Relaxed structures from a DFT study of GeCl4 adsorbed on bare Rh(111)

They can include metastable forms and reference structures, such as a clean host or a free molecule. Learned potentials proposed many of the starting structures, and made any amorphous part.

A slab (Cl4GeRh64), relaxed in r2SCAN+rVV10 with the first 32 atoms held:
69
Lattice="10.7142 0 0 -5.3571 9.2788 0 0 0 27" pbc="T T F"
Rh 0 1.546 5
Rh 2.679 1.546 5
Rh 5.357 1.546 5
Rh 8.036 1.546 5
Rh -1.339 3.866 5
Rh 1.339 3.866 5
Rh 4.018 3.866 5
Rh 6.696 3.866 5
Rh -2.679 6.186 5
Rh 0 6.186 5
Rh 2.679 6.186 5
Rh 5.357 6.186 5
Rh -4.018 8.506 5
Rh -1.339 8.506 5
Rh 1.339 8.506 5
Rh 4.018 8.506 5
Rh 1.339 0.773 7.187
Rh 4.018 0.773 7.187
Rh 6.696 0.773 7.187
Rh 9.375 0.773 7.187
Rh 0 3.093 7.187
Rh 2.679 3.093 7.187
Rh 5.357 3.093 7.187
Rh 8.036 3.093 7.187
Rh -1.339 5.413 7.187
Rh 1.339 5.413 7.187
Rh 4.018 5.413 7.187
Rh 6.696 5.413 7.187
Rh -2.679 7.732 7.187
Rh 0 7.732 7.187
Rh 2.679 7.732 7.187
Rh 5.357 7.732 7.187
Rh 0 0.008 9.334
Rh 2.673 0.007 9.336
Rh 5.355 0.001 9.319
Rh 8.034 -0.001 9.326
Rh -1.334 2.321 9.335
Rh 4.009 2.32 9.336
Rh -2.672 4.635 9.319
Rh 0.001 4.634 9.335
Rh 2.672 4.635 9.333
Rh 5.345 4.632 9.325
Rh -4.018 6.973 9.326
Rh 1.339 6.961 9.326
Rh 6.696 2.301 9.375
Rh -1.324 6.969 9.375
Rh 4.006 6.966 9.373
Rh 1.34 2.319 9.465
Rh 5.4 1.573 11.509
Rh 7.976 1.578 11.514
Rh -1.398 3.9 11.479
Rh 4.058 3.896 11.478
Rh 6.688 3.89 11.479
Rh -2.704 6.181 11.479
Rh -0.057 6.221 11.514
Rh 2.725 6.218 11.51
Rh 5.375 6.175 11.477
Rh 4.014 8.448 11.511
Rh -4.024 8.456 11.479
Rh -1.341 8.455 11.509
Rh 1.334 8.508 11.464
Rh -0.059 1.52 11.624
Rh 2.722 1.521 11.641
Rh 1.332 3.93 11.623
Ge 1.318 2.333 13.338
Cl 9.128 0.636 13.403
Cl 4.229 0.651 13.413
Cl 1.335 5.697 13.403
Cl 1.316 2.337 15.471

A slab (Cl4GeRh64), relaxed in r2SCAN+rVV10 with the first 32 atoms held:
69
Lattice="10.7142 0 0 -5.3571 9.2788 0 0 0 27" pbc="T T F"
Rh 0 1.546 5
Rh 2.679 1.546 5
Rh 5.357 1.546 5
Rh 8.036 1.546 5
Rh -1.339 3.866 5
Rh 1.339 3.866 5
Rh 4.018 3.866 5
Rh 6.696 3.866 5
Rh -2.679 6.186 5
Rh 0 6.186 5
Rh 2.679 6.186 5
Rh 5.357 6.186 5
Rh -4.018 8.506 5
Rh -1.339 8.506 5
Rh 1.339 8.506 5
Rh 4.018 8.506 5
Rh 1.339 0.773 7.187
Rh 4.018 0.773 7.187
Rh 6.696 0.773 7.187
Rh 9.375 0.773 7.187
Rh 0 3.093 7.187
Rh 2.679 3.093 7.187
Rh 5.357 3.093 7.187
Rh 8.036 3.093 7.187
Rh -1.339 5.413 7.187
Rh 1.339 5.413 7.187
Rh 4.018 5.413 7.187
Rh 6.696 5.413 7.187
Rh -2.679 7.732 7.187
Rh 0 7.732 7.187
Rh 2.679 7.732 7.187
Rh 5.357 7.732 7.187
Rh -0.002 0.011 9.341
Rh 8.031 0.002 9.345
Rh -1.34 2.321 9.322
Rh 4.016 2.328 9.331
Rh 6.706 2.315 9.343
Rh -2.673 4.637 9.336
Rh -0.006 4.64 9.341
Rh 5.354 4.648 9.338
Rh 2.673 4.651 9.335
Rh 1.341 6.96 9.339
Rh 6.682 6.96 9.344
Rh -2.685 9.276 9.324
Rh 0.011 9.274 9.328
Rh 1.334 2.332 9.369
Rh -1.324 6.949 9.356
Rh 3.991 6.944 9.388
Rh 2.7 1.533 11.483
Rh 5.342 1.542 11.482
Rh 0.024 1.55 11.534
Rh 8.012 1.554 11.53
Rh 1.36 3.825 11.493
Rh 4.039 3.835 11.477
Rh -1.383 3.873 11.516
Rh 6.667 3.865 11.468
Rh -2.679 6.208 11.476
Rh -0.061 6.215 11.525
Rh -3.986 8.524 11.474
Rh -1.342 8.519 11.485
Rh 1.306 8.547 11.491
Rh 4.051 8.556 11.487
Rh 5.412 6.16 11.575
Rh 2.684 6.186 11.681
Cl -1.331 2.327 13.398
Cl 1.168 5.283 13.377
Ge 3.713 7.438 13.468
Cl 5.522 6.122 14.053
Cl 2.851 7.832 15.396

A slab (Cl4GeRh64), relaxed in r2SCAN+rVV10 with the first 32 atoms held:
69
Lattice="10.7142 0 0 -5.3571 9.2788 0 0 0 27" pbc="T T F"
Rh 0 1.546 5
Rh 2.679 1.546 5
Rh 5.357 1.546 5
Rh 8.036 1.546 5
Rh -1.339 3.866 5
Rh 1.339 3.866 5
Rh 4.018 3.866 5
Rh 6.696 3.866 5
Rh -2.679 6.186 5
Rh 0 6.186 5
Rh 2.679 6.186 5
Rh 5.357 6.186 5
Rh -4.018 8.506 5
Rh -1.339 8.506 5
Rh 1.339 8.506 5
Rh 4.018 8.506 5
Rh 1.339 0.773 7.187
Rh 4.018 0.773 7.187
Rh 6.696 0.773 7.187
Rh 9.375 0.773 7.187
Rh 0 3.093 7.187
Rh 2.679 3.093 7.187
Rh 5.357 3.093 7.187
Rh 8.036 3.093 7.187
Rh -1.339 5.413 7.187
Rh 1.339 5.413 7.187
Rh 4.018 5.413 7.187
Rh 6.696 5.413 7.187
Rh -2.679 7.732 7.187
Rh 0 7.732 7.187
Rh 2.679 7.732 7.187
Rh 5.357 7.732 7.187
Rh -1.336 2.323 9.326
Rh 1.333 2.324 9.324
Rh 4.014 2.319 9.318
Rh 6.695 2.323 9.318
Rh -4.018 6.962 9.323
Rh -1.348 6.951 9.316
Rh 1.343 6.952 9.319
Rh 4.012 6.96 9.324
Rh 2.679 0.017 9.355
Rh 8.036 0.016 9.353
Rh 0.001 4.614 9.412
Rh 5.357 4.629 9.379
Rh -2.672 4.658 9.364
Rh 2.672 4.656 9.364
Rh -5.355 9.275 9.383
Rh 0.002 9.258 9.379
Rh -0.005 1.539 11.477
Rh 2.683 1.536 11.492
Rh 5.355 1.53 11.469
Rh 8.025 1.537 11.493
Rh 4.057 3.879 11.513
Rh 6.649 3.885 11.512
Rh -2.703 6.197 11.504
Rh -0.007 6.25 11.5
Rh 2.692 6.193 11.502
Rh 5.351 6.177 11.476
Rh -4.056 8.534 11.517
Rh -1.318 8.524 11.521
Rh 1.312 8.526 11.523
Rh 4.048 8.526 11.518
Rh -1.346 3.868 11.629
Rh 1.338 3.867 11.635
Cl 2.842 3.007 13.401
Cl 7.847 3.005 13.398
Ge -0.004 4.892 13.424
Cl -2.722 7.775 13.375
Cl 2.7 7.777 13.375

A slab (Cl4GeRh64), relaxed in r2SCAN+rVV10 with the first 32 atoms held:
69
Lattice="10.7142 0 0 -5.3571 9.2788 0 0 0 27" pbc="T T F"
Rh 0 1.546 5
Rh 2.679 1.546 5
Rh 5.357 1.546 5
Rh 8.036 1.546 5
Rh -1.339 3.866 5
Rh 1.339 3.866 5
Rh 4.018 3.866 5
Rh 6.696 3.866 5
Rh -2.679 6.186 5
Rh 0 6.186 5
Rh 2.679 6.186 5
Rh 5.357 6.186 5
Rh -4.018 8.506 5
Rh -1.339 8.506 5
Rh 1.339 8.506 5
Rh 4.018 8.506 5
Rh 1.339 0.773 7.187
Rh 4.018 0.773 7.187
Rh 6.696 0.773 7.187
Rh 9.375 0.773 7.187
Rh 0 3.093 7.187
Rh 2.679 3.093 7.187
Rh 5.357 3.093 7.187
Rh 8.036 3.093 7.187
Rh -1.339 5.413 7.187
Rh 1.339 5.413 7.187
Rh 4.018 5.413 7.187
Rh 6.696 5.413 7.187
Rh -2.679 7.732 7.187
Rh 0 7.732 7.187
Rh 2.679 7.732 7.187
Rh 5.357 7.732 7.187
Rh -0.006 0.01 9.34
Rh 2.687 0.003 9.346
Rh -1.33 2.319 9.345
Rh 1.341 2.326 9.32
Rh 6.685 2.318 9.342
Rh -2.67 4.64 9.321
Rh 5.343 4.638 9.323
Rh -4.019 6.966 9.326
Rh -1.342 6.975 9.343
Rh 4.007 6.96 9.337
Rh -0.001 9.278 9.318
Rh 2.666 9.272 9.338
Rh 4.011 2.318 9.354
Rh 0.014 4.64 9.35
Rh 2.657 4.647 9.38
Rh 1.344 6.964 9.36
Rh -0.035 1.542 11.519
Rh 2.68 1.555 11.498
Rh 5.368 1.572 11.525
Rh 8.049 1.562 11.469
Rh -1.395 3.876 11.491
Rh 4.056 3.876 11.484
Rh 6.695 3.882 11.475
Rh -2.711 6.188 11.477
Rh -0.056 6.213 11.494
Rh 5.364 6.184 11.473
Rh -4.032 8.47 11.47
Rh -1.361 8.51 11.524
Rh 1.345 8.529 11.531
Rh 4.023 8.509 11.475
Rh 2.722 6.204 11.568
Rh 1.339 3.846 11.706
Cl 5.349 0.041 13.402
Cl 1.373 2.014 13.417
Ge 0.694 5.339 13.486
Cl 2.725 6.328 14.034
Cl -0.029 4.75 15.419

A slab (Cl4GeRh64), relaxed in r2SCAN+rVV10 with the first 32 atoms held:
69
Lattice="10.7142 0 0 -5.3571 9.2788 0 0 0 27" pbc="T T F"
Rh 0 1.546 5
Rh 2.679 1.546 5
Rh 5.357 1.546 5
Rh 8.036 1.546 5
Rh -1.339 3.866 5
Rh 1.339 3.866 5
Rh 4.018 3.866 5
Rh 6.696 3.866 5
Rh -2.679 6.186 5
Rh 0 6.186 5
Rh 2.679 6.186 5
Rh 5.357 6.186 5
Rh -4.018 8.506 5
Rh -1.339 8.506 5
Rh 1.339 8.506 5
Rh 4.018 8.506 5
Rh 1.339 0.773 7.187
Rh 4.018 0.773 7.187
Rh 6.696 0.773 7.187
Rh 9.375 0.773 7.187
Rh 0 3.093 7.187
Rh 2.679 3.093 7.187
Rh 5.357 3.093 7.187
Rh 8.036 3.093 7.187
Rh -1.339 5.413 7.187
Rh 1.339 5.413 7.187
Rh 4.018 5.413 7.187
Rh 6.696 5.413 7.187
Rh -2.679 7.732 7.187
Rh 0 7.732 7.187
Rh 2.679 7.732 7.187
Rh 5.357 7.732 7.187
Rh 8.032 0.008 9.33
Rh 10.708 0.007 9.329
Rh -1.344 2.329 9.348
Rh 4.015 2.32 9.325
Rh 2.668 4.64 9.325
Rh 5.36 4.637 9.325
Rh -2.678 4.651 9.35
Rh -4.017 6.962 9.339
Rh 1.332 6.963 9.341
Rh -2.681 9.274 9.327
Rh -0.006 9.274 9.326
Rh 1.313 2.319 9.36
Rh 6.717 2.319 9.358
Rh -0.007 4.65 9.352
Rh -1.343 6.943 9.383
Rh 4.016 6.977 9.354
Rh 0.032 1.558 11.525
Rh 2.685 1.553 11.481
Rh 5.334 1.554 11.484
Rh 7.986 1.567 11.53
Rh -1.344 3.878 11.544
Rh 1.367 3.857 11.483
Rh 4.013 3.864 11.477
Rh 6.656 3.865 11.482
Rh 2.693 6.179 11.473
Rh 5.33 6.178 11.473
Rh -3.999 8.515 11.475
Rh -1.347 8.542 11.482
Rh 1.305 8.512 11.472
Rh 4.011 8.466 11.513
Rh -2.73 6.217 11.565
Rh 0.039 6.21 11.559
Cl 9.35 0.723 13.348
Ge -1.361 4.541 13.761
Cl -3.038 6.119 13.998
Cl 0.309 6.127 13.997
Cl -1.36 3.611 15.705

A slab (Cl4GeRh64), relaxed in r2SCAN+rVV10 with the first 32 atoms held:
69
Lattice="10.7142 0 0 -5.3571 9.2788 0 0 0 27" pbc="T T F"
Rh 0 1.546 5
Rh 2.679 1.546 5
Rh 5.357 1.546 5
Rh 8.036 1.546 5
Rh -1.339 3.866 5
Rh 1.339 3.866 5
Rh 4.018 3.866 5
Rh 6.696 3.866 5
Rh -2.679 6.186 5
Rh 0 6.186 5
Rh 2.679 6.186 5
Rh 5.357 6.186 5
Rh -4.018 8.506 5
Rh -1.339 8.506 5
Rh 1.339 8.506 5
Rh 4.018 8.506 5
Rh 1.339 0.773 7.187
Rh 4.018 0.773 7.187
Rh 6.696 0.773 7.187
Rh 9.375 0.773 7.187
Rh 0 3.093 7.187
Rh 2.679 3.093 7.187
Rh 5.357 3.093 7.187
Rh 8.036 3.093 7.187
Rh -1.339 5.413 7.187
Rh 1.339 5.413 7.187
Rh 4.018 5.413 7.187
Rh 6.696 5.413 7.187
Rh -2.679 7.732 7.187
Rh 0 7.732 7.187
Rh 2.679 7.732 7.187
Rh 5.357 7.732 7.187
Rh 0.009 0.006 9.341
Rh 8.025 0.01 9.346
Rh 1.329 2.315 9.34
Rh 4.014 2.318 9.328
Rh 6.7 2.318 9.346
Rh 9.369 2.328 9.321
Rh 2.667 4.639 9.322
Rh 5.366 4.638 9.322
Rh -4.011 6.963 9.339
Rh 1.323 6.962 9.345
Rh 4.017 6.964 9.326
Rh -2.677 9.273 9.339
Rh -0.011 9.271 9.349
Rh -2.669 4.645 9.351
Rh -0.018 4.648 9.356
Rh -1.334 6.967 9.373
Rh 0.005 1.54 11.537
Rh 8.01 1.542 11.536
Rh 2.67 1.571 11.477
Rh 5.349 1.561 11.478
Rh -1.351 3.86 11.514
Rh 1.373 3.866 11.467
Rh 4.014 3.873 11.475
Rh 6.65 3.885 11.479
Rh 2.694 6.19 11.473
Rh 5.335 6.189 11.48
Rh -4.051 8.514 11.481
Rh 1.344 8.515 11.478
Rh 4.01 8.479 11.472
Rh -2.713 6.185 11.552
Rh 0.044 6.17 11.563
Rh -1.351 8.559 11.561
Cl 9.376 2.287 13.394
Ge -2.138 6.499 13.762
Cl 0.089 5.923 14.001
Cl -1.667 8.761 13.989
Cl -2.938 5.996 15.696

A slab (Cl4GeRh64), relaxed in r2SCAN+rVV10 with the first 32 atoms held:
69
Lattice="10.7142 0 0 -5.3571 9.2788 0 0 0 27" pbc="T T F"
Rh 0 1.546 5
Rh 2.679 1.546 5
Rh 5.357 1.546 5
Rh 8.036 1.546 5
Rh -1.339 3.866 5
Rh 1.339 3.866 5
Rh 4.018 3.866 5
Rh 6.696 3.866 5
Rh -2.679 6.186 5
Rh 0 6.186 5
Rh 2.679 6.186 5
Rh 5.357 6.186 5
Rh -4.018 8.506 5
Rh -1.339 8.506 5
Rh 1.339 8.506 5
Rh 4.018 8.506 5
Rh 1.339 0.773 7.187
Rh 4.018 0.773 7.187
Rh 6.696 0.773 7.187
Rh 9.375 0.773 7.187
Rh 0 3.093 7.187
Rh 2.679 3.093 7.187
Rh 5.357 3.093 7.187
Rh 8.036 3.093 7.187
Rh -1.339 5.413 7.187
Rh 1.339 5.413 7.187
Rh 4.018 5.413 7.187
Rh 6.696 5.413 7.187
Rh -2.679 7.732 7.187
Rh 0 7.732 7.187
Rh 2.679 7.732 7.187
Rh 5.357 7.732 7.187
Rh 0.006 0.004 9.321
Rh 2.678 0.008 9.337
Rh 5.352 0.003 9.322
Rh -1.332 2.324 9.328
Rh 4.006 2.319 9.336
Rh 2.673 4.633 9.333
Rh 8.037 4.634 9.322
Rh -4.018 6.971 9.326
Rh 1.335 6.958 9.321
Rh 8.031 0.018 9.354
Rh 1.365 2.336 9.422
Rh 6.681 2.313 9.358
Rh -0.014 4.627 9.367
Rh 5.361 4.622 9.358
Rh 4.001 6.948 9.351
Rh -1.328 6.965 9.38
Rh -0.081 1.475 11.506
Rh 5.375 1.549 11.499
Rh 8.02 1.511 11.518
Rh -1.371 3.889 11.507
Rh 4.033 3.891 11.48
Rh 6.645 3.904 11.519
Rh -2.708 6.217 11.479
Rh -0.044 6.223 11.514
Rh 2.72 6.223 11.513
Rh 5.355 6.196 11.48
Rh -4.056 8.47 11.479
Rh -1.34 8.46 11.515
Rh 1.364 8.515 11.469
Rh 4.016 8.486 11.48
Rh 1.337 3.898 11.638
Rh 2.69 1.531 11.655
Ge 1.116 2.208 13.327
Cl 4.181 0.67 13.403
Cl 7.968 3.121 13.368
Cl 1.33 5.642 13.393
Cl 1.304 2.332 15.455

A slab (Cl4GeRh64), relaxed in rev-vdW-DF2 with the first 32 atoms held:
69
Lattice="10.7806 0 0 -5.3903 9.3363 0 0 0 27.1674" pbc="T T F"
Rh 0 1.556 5.031
Rh 2.696 1.556 5.031
Rh 5.39 1.556 5.031
Rh 8.086 1.556 5.031
Rh -1.347 3.89 5.031
Rh 1.347 3.89 5.031
Rh 4.043 3.89 5.031
Rh 6.737 3.89 5.031
Rh -2.696 6.224 5.031
Rh 0 6.224 5.031
Rh 2.696 6.224 5.031
Rh 5.39 6.224 5.031
Rh -4.043 8.559 5.031
Rh -1.347 8.559 5.031
Rh 1.347 8.559 5.031
Rh 4.043 8.559 5.031
Rh 1.347 0.778 7.232
Rh 4.043 0.778 7.232
Rh 6.737 0.778 7.232
Rh 9.433 0.778 7.232
Rh 0 3.112 7.232
Rh 2.696 3.112 7.232
Rh 5.39 3.112 7.232
Rh 8.086 3.112 7.232
Rh -1.347 5.447 7.232
Rh 1.347 5.447 7.232
Rh 4.043 5.447 7.232
Rh 6.738 5.447 7.232
Rh -2.696 7.78 7.232
Rh 0 7.78 7.232
Rh 2.696 7.78 7.232
Rh 5.39 7.78 7.232
Rh 2.695 0.016 9.413
Rh 8.086 0.016 9.412
Rh -1.345 2.338 9.387
Rh 1.342 2.339 9.385
Rh 4.039 2.335 9.38
Rh 6.736 2.338 9.38
Rh -2.689 4.686 9.423
Rh 2.689 4.684 9.423
Rh 5.39 4.657 9.434
Rh -4.043 7.006 9.385
Rh -1.357 6.996 9.378
Rh 1.352 6.997 9.38
Rh 4.037 7.004 9.385
Rh 0.001 9.316 9.434
Rh 5.392 9.331 9.438
Rh 0.001 4.645 9.464
Rh -0.004 1.549 11.548
Rh 5.389 1.542 11.54
Rh 5.386 6.216 11.546
Rh 2.7 1.545 11.564
Rh 8.076 1.546 11.564
Rh 4.082 3.904 11.583
Rh 6.692 3.909 11.583
Rh -2.718 6.233 11.576
Rh 2.709 6.229 11.575
Rh -0.006 6.285 11.568
Rh -4.08 8.585 11.587
Rh -1.326 8.578 11.591
Rh 1.32 8.579 11.592
Rh 4.074 8.579 11.588
Rh -1.352 3.893 11.689
Rh 1.346 3.892 11.695
Cl 2.855 3.029 13.477
Cl 7.906 3.028 13.474
Ge -0.003 4.918 13.522
Cl -2.734 7.824 13.451
Cl 2.716 7.825 13.45

A slab (Cl4GeRh64), relaxed in vdW-DF2 with the first 32 atoms held:
69
Lattice="11.1738 0 0 -5.5869 9.6768 0 0 0 28.1583" pbc="T T F"
Rh 0 1.612 5.215
Rh 2.794 1.612 5.215
Rh 5.587 1.612 5.215
Rh 8.381 1.612 5.215
Rh -1.396 4.032 5.215
Rh 1.396 4.032 5.215
Rh 4.19 4.032 5.215
Rh 6.983 4.032 5.215
Rh -2.794 6.451 5.215
Rh 0 6.451 5.215
Rh 2.794 6.451 5.215
Rh 5.587 6.451 5.215
Rh -4.19 8.871 5.215
Rh -1.396 8.871 5.215
Rh 1.396 8.871 5.215
Rh 4.19 8.871 5.215
Rh 1.396 0.806 7.495
Rh 4.19 0.806 7.495
Rh 6.983 0.806 7.495
Rh 9.777 0.806 7.495
Rh 0 3.226 7.495
Rh 2.794 3.226 7.495
Rh 5.587 3.226 7.495
Rh 8.381 3.226 7.495
Rh -1.396 5.645 7.495
Rh 1.396 5.645 7.495
Rh 4.19 5.645 7.495
Rh 6.983 5.645 7.495
Rh -2.794 8.064 7.495
Rh 0 8.064 7.495
Rh 2.794 8.064 7.495
Rh 5.587 8.064 7.495
Rh -1.395 2.424 9.721
Rh 1.389 2.425 9.72
Rh 4.183 2.421 9.713
Rh 6.983 2.424 9.713
Rh -1.408 7.25 9.712
Rh -4.192 7.263 9.719
Rh 1.4 7.251 9.715
Rh 4.183 7.261 9.719
Rh 2.791 0.023 9.759
Rh 8.38 0.023 9.758
Rh 0.001 4.809 9.822
Rh 5.585 4.821 9.789
Rh -2.789 4.864 9.767
Rh 2.785 4.862 9.767
Rh 0 9.646 9.786
Rh 5.587 9.666 9.792
Rh 5.581 1.597 11.946
Rh -0.008 1.614 11.961
Rh 2.795 1.6 11.977
Rh 8.369 1.603 11.981
Rh 4.233 4.05 12.006
Rh 6.93 4.053 12.009
Rh 5.58 6.444 11.958
Rh -2.822 6.455 11.983
Rh -0.008 6.52 12.001
Rh 2.81 6.452 11.98
Rh -4.239 8.905 12.013
Rh -1.369 8.893 12.016
Rh 1.358 8.893 12.018
Rh 4.227 8.899 12.014
Rh -1.401 4.04 12.118
Rh 1.386 4.04 12.139
Cl 2.991 3.13 14.015
Cl 8.103 3.097 14.021
Ge -0.028 5.089 13.992
Cl -2.85 8.132 13.98
Cl 2.81 8.135 13.979
